Relaxed structures from a DFT study of gaseous CrO2Me2; name: dimethyldioxochromium

They can include metastable forms and fragments. An ion may have rearranged or come apart. Learned potentials proposed many of the starting structures.

The neutral form of Cr(O)2Me2 (2 C, 1 Cr, 6 H and 2 O atoms, singlet), relaxed in ωB97X-D3(BJ):
11
pbc="F F F"
Cr -0.313 -0.53 -0.413
O 0.267 -1.952 -0.563
O -1.615 -0.335 -1.218
C -0.727 -0.247 1.486
H 0.212 -0.359 2.033
H -1.458 -0.976 1.836
H -1.128 0.765 1.577
C 1.017 0.74 -1.103
H 0.596 1.74 -0.974
H 1.225 0.55 -2.155
H 1.923 0.604 -0.507

The cation of Cr(O)2Me2 (2 C, 1 Cr, 6 H and 2 O atoms, charge +1, doublet), relaxed in ωB97X-D3(BJ):
11
pbc="F F F"
Cr 0.457 -1.144 -0.062
O -0.472 -1.879 -1.001
O 0.79 0.437 -0.449
C -0.524 -1.086 1.609
H -0.46 -2.14 1.92
H -1.559 -0.766 1.525
H 0.063 -0.421 2.251
C 0.475 1.551 -1.302
H -0.041 1.187 -2.191
H 1.421 2.022 -1.566
H -0.15 2.239 -0.733

The anion of Cr(O)2Me2 (2 C, 1 Cr, 6 H and 2 O atoms, charge -1, doublet), relaxed in ωB97X-D3(BJ):
11
pbc="F F F"
Cr 0.242 0.929 0.241
O -0.547 1.624 1.437
O 1.396 1.644 -0.591
C -1.115 0.174 -1.065
H -0.6 -0.438 -1.813
H -1.657 0.978 -1.575
H -1.833 -0.451 -0.524
C 0.935 -0.865 0.886
H 1.723 -0.734 1.636
H 1.342 -1.425 0.038
H 0.113 -1.436 1.33

The neutral form of Cr(O)Me2 (2 C, 1 Cr, 6 H and 1 O atoms, triplet), relaxed in ωB97X-D3(BJ):
10
pbc="F F F"
Cr -0.516 -0.589 -0.087
O -1.525 -1.741 -0.252
C 1.366 -0.963 0.498
H 1.557 -0.426 1.434
H 1.564 -2.025 0.648
H 2.05 -0.575 -0.267
C -1.064 1.307 -0.448
H -0.809 1.911 0.432
H -2.13 1.413 -0.657
H -0.492 1.687 -1.302

The cation of Cr(O)Me2 (2 C, 1 Cr, 6 H and 1 O atoms, charge +1, doublet), relaxed in ωB97X-D3(BJ):
10
pbc="F F F"
Cr -0.407 -0.735 -0.7
O -1.422 -1.494 0.103
C 1.176 -0.767 0.414
H 1.031 -0.522 1.463
H 1.488 -1.816 0.296
H 1.879 -0.08 -0.07
C -0.866 1.118 -0.377
H -1.048 1.394 0.658
H -1.786 1.206 -0.974
H -0.044 1.696 -0.813

The anion of Cr(O)Me2 (2 C, 1 Cr, 6 H and 1 O atoms, charge -1, quartet), relaxed in ωB97X-D3(BJ):
10
pbc="F F F"
Cr -0.558 -0.583 0.034
O -1.686 -1.751 0.115
C 1.452 -1.026 0.482
H 1.593 -1.365 1.518
H 1.873 -1.798 -0.176
H 2.057 -0.116 0.35
C -1.116 1.375 -0.504
H -1.822 1.827 0.206
H -1.575 1.425 -1.5
H -0.218 2.012 -0.524

The neutral form of Cr(O)2Me (1 C, 1 Cr, 3 H and 2 O atoms, doublet), relaxed in ωB97X-D3(BJ):
7
pbc="F F F"
Cr 0.59 -0.44 -0.888
O 0.19 -1.943 -0.933
O 0.16 0.434 -2.102
C -0.147 0.371 0.756
H 0.141 -0.256 1.605
H -1.232 0.465 0.721
H 0.298 1.369 0.842

The cation of Cr(O)2Me (1 C, 1 Cr, 3 H and 2 O atoms, charge +1, triplet), relaxed in ωB97X-D3(BJ):
7
pbc="F F F"
Cr 0.842 -1.255 -1.292
O 0.728 -2.764 -1.194
O 0.336 0.144 -0.489
C -0.356 0.84 0.559
H 0.298 0.881 1.43
H -1.279 0.31 0.794
H -0.569 1.844 0.193

The anion of Cr(O)2Me (1 C, 1 Cr, 3 H and 2 O atoms, charge -1, triplet), relaxed in ωB97X-D3(BJ):
7
pbc="F F F"
Cr -0.47 -1.053 -0.136
O -1.397 -1.215 -1.449
O -0.071 -2.132 0.997
C 0.366 0.834 0.113
H 0.533 1.047 1.174
H -0.294 1.606 -0.299
H 1.334 0.913 -0.4
